Relaxed crystal structures

Ca11Bi10 (I4/mmm), relaxed in r2SCAN+rVV10:
{"group": "I4/mmm", "cell": {"a": 12.224, "c": 17.661}, "sites": [["Ca", "4e", 0, 0, 0.3354], ["Ca", "8h", 0.1618, 0.1618, 0], ["Ca", "16n", 0, 0.251, 0.1902], ["Ca", "16n", 0, 0.3414, 0.3968], ["Bi", "4d", 0, 0.5, 0.25], ["Bi", "4e", 0, 0, 0.1282], ["Bi", "8h", 0.3699, 0.3699, 0], ["Bi", "8i", 0.3473, 0, 0], ["Bi", "16m", 0.2046, 0.2046, 0.3269]]}

CaScBi (I4/mmm), relaxed in r2SCAN+rVV10:
{"group": "I4/mmm", "cell": {"a": 4.569, "c": 16.435}, "sites": [["Ca", "4e", 0, 0, 0.17], ["Sc", "4c", 0, 0.5, 0], ["Bi", "4e", 0, 0, 0.3692]]}

Ca8Bi5Te (I-4), relaxed in r2SCAN+rVV10:
{"group": "I-4", "cell": {"a": 9.56, "c": 9.586}, "sites": [["Ca", "8g", 0.0719, 0.176, 0.3002], ["Ca", "8g", 0.076, 0.3236, 0.945], ["Bi", "2a", 0, 0, 0], ["Bi", "8g", 0.1271, 0.2514, 0.6225], ["Te", "2c", 0, 0.5, 0.25]]}

CaIn2Bi (P4/mmm), relaxed in r2SCAN+rVV10:
{"group": "P4/mmm", "cell": {"a": 4.625, "c": 5.131}, "sites": [["Ca", "1a", 0, 0, 0], ["In", "2e", 0, 0.5, 0.5], ["Bi", "1c", 0.5, 0.5, 0]]}

CaScBi (P4/nmm), relaxed in r2SCAN+rVV10:
{"group": "P4/nmm", "origin": 2, "cell": {"a": 4.511, "c": 8.365}, "sites": [["Sc", "2a", 0.75, 0.25, 0], ["Bi", "2c", 0.25, 0.25, 0.2596], ["Ca", "2c", 0.25, 0.25, 0.6554]]}

CaScBi (I4/mmm), no spin, relaxed in r2SCAN+rVV10:
{"group": "I4/mmm", "cell": {"a": 4.573, "c": 16.354}, "sites": [["Ca", "4e", 0, 0, 0.1701], ["Sc", "4c", 0, 0.5, 0], ["Bi", "4e", 0, 0, 0.3699]]}

CaMgBi (P4/nmm), relaxed in r2SCAN+rVV10:
{"group": "P4/nmm", "origin": 2, "cell": {"a": 4.539, "c": 8.272}, "sites": [["Mg", "2a", 0.75, 0.25, 0], ["Bi", "2c", 0.25, 0.25, 0.2515], ["Ca", "2c", 0.25, 0.25, 0.6521]]}

CaAlBi (P4/nmm), relaxed in r2SCAN+rVV10:
{"group": "P4/nmm", "origin": 2, "cell": {"a": 4.377, "c": 8.577}, "sites": [["Al", "2a", 0.75, 0.25, 0], ["Bi", "2c", 0.25, 0.25, 0.2886], ["Ca", "2c", 0.25, 0.25, 0.6735]]}

CaAlBi (I4/mmm), relaxed in r2SCAN+rVV10:
{"group": "I4/mmm", "cell": {"a": 4.501, "c": 15.701}, "sites": [["Ca", "4e", 0, 0, 0.1512], ["Al", "4c", 0, 0.5, 0], ["Bi", "4e", 0, 0, 0.3591]]}
